Relaxed structures: P42/nmc ZrO2(101) on P-3m1 MgCl2(0001)

1 cell of ZrO2(101) on 2 of MgCl2(0001), with [010] along [11-20]; the film is strained by +0.5% and −1.0% in the plane and +0.8% along its normal. The learned potential PET-MAD placed the film on the substrate, for up to three pairs of terminations. DFT then relaxed up to 6 Å on each side of the interface, with the rest of the substrate held and the rest of the film rigid, and the same atoms of each slab alone.

The interface (16 Cl, 8 Mg, 28 O and 14 Zr atoms), relaxed in r2SCAN+rVV10:
66
Lattice="3.6148 0 0 0 6.261 0 0 0 56" pbc="T T F"
Cl 1.804 1.04 6.852
Cl 3.611 4.17 6.852
Mg 1.801 3.126 8.23
Mg 3.608 6.256 8.23
Cl 3.61 2.082 9.595
Cl 1.803 5.213 9.595
Cl 1.807 1.044 12.688
Cl 0 4.174 12.688
Mg 0 0 14.055
Mg 1.807 3.13 14.055
Cl 0 2.087 15.421
Cl 1.807 5.218 15.421
Cl 1.807 1.044 18.533
Cl 0 4.174 18.533
Mg 0 0 19.899
Mg 1.807 3.13 19.899
Cl 0 2.087 21.265
Cl 1.807 5.218 21.265
Cl 1.773 3.129 24.373
Cl 3.579 6.223 24.398
Mg 3.577 2.069 25.721
Mg 1.774 5.196 25.792
Cl 1.766 1.051 27.095
Cl 3.583 4.126 27.135
O 1.819 5.308 29.593
O 3.524 1.871 29.821
Zr 1.734 0.906 30.434
Zr 3.442 4.092 30.515
O 1.687 3.251 31.111
O 3.575 5.98 31.346
O 1.75 1.1 32.511
O 3.502 3.848 32.768
Zr 1.693 2.979 33.379
Zr 3.519 6.11 33.398
O 1.712 5.262 33.993
O 3.54 1.729 34.273
O 1.719 3.149 35.46
O 3.526 5.834 35.774
Zr 3.527 1.856 36.343
Zr 1.717 5.008 36.374
O 1.718 1.039 36.957
O 3.526 3.717 37.258
O 1.719 5.174 38.441
O 3.526 1.598 38.756
Zr 3.527 3.881 39.325
Zr 1.717 0.772 39.355
O 1.718 3.063 39.938
O 3.526 5.742 40.24
O 1.719 0.938 41.423
O 3.526 3.623 41.737
Zr 1.717 2.797 42.337
Zr 3.527 5.906 42.306
O 1.718 5.088 42.92
O 3.526 1.506 43.222
O 1.688 2.933 44.401
O 3.543 5.641 44.697
Zr 3.58 1.667 45.299
Zr 1.739 4.799 45.284
O 1.769 0.811 45.904
O 3.462 3.53 46.19
O 1.624 4.941 47.333
O 3.592 1.364 47.571
Zr 1.866 0.551 48.172
Zr 3.511 3.737 48.262
O 1.732 2.768 48.88
O 3.345 5.574 49.143

The strained slab of P42/nmc ZrO2(101) alone (28 O and 14 Zr atoms), relaxed in r2SCAN+rVV10:
42
Lattice="3.6148 0 0 0 6.261 0 0 0 33.6" pbc="T T F"
O 1.862 5.313 7.019
O 3.519 1.872 7.262
Zr 1.741 0.896 7.881
Zr 3.41 4.085 7.971
O 1.669 3.256 8.568
O 3.59 5.973 8.797
O 1.76 1.098 9.958
O 3.489 3.842 10.227
Zr 1.679 2.972 10.836
Zr 3.513 6.104 10.852
O 1.706 5.258 11.447
O 3.542 1.72 11.727
O 1.715 3.14 12.915
O 3.522 5.825 13.23
Zr 3.523 1.847 13.799
Zr 1.713 4.999 13.829
O 1.715 1.03 14.412
O 3.522 3.708 14.714
O 1.715 5.165 15.897
O 3.522 1.589 16.211
Zr 1.713 0.763 16.811
Zr 3.523 3.872 16.78
O 1.715 3.054 17.394
O 3.522 5.733 17.696
O 1.715 0.929 18.878
O 3.522 3.614 19.193
Zr 1.713 2.788 19.793
Zr 3.523 5.897 19.762
O 1.715 5.079 20.375
O 3.522 1.497 20.677
O 1.685 2.924 21.857
O 3.539 5.632 22.153
Zr 1.735 4.79 22.739
Zr 3.576 1.658 22.755
O 1.765 0.802 23.359
O 3.458 3.521 23.645
O 1.62 4.932 24.789
O 3.588 1.355 25.027
Zr 1.862 0.542 25.627
Zr 3.507 3.728 25.718
O 1.728 2.759 26.335
O 3.341 5.565 26.598
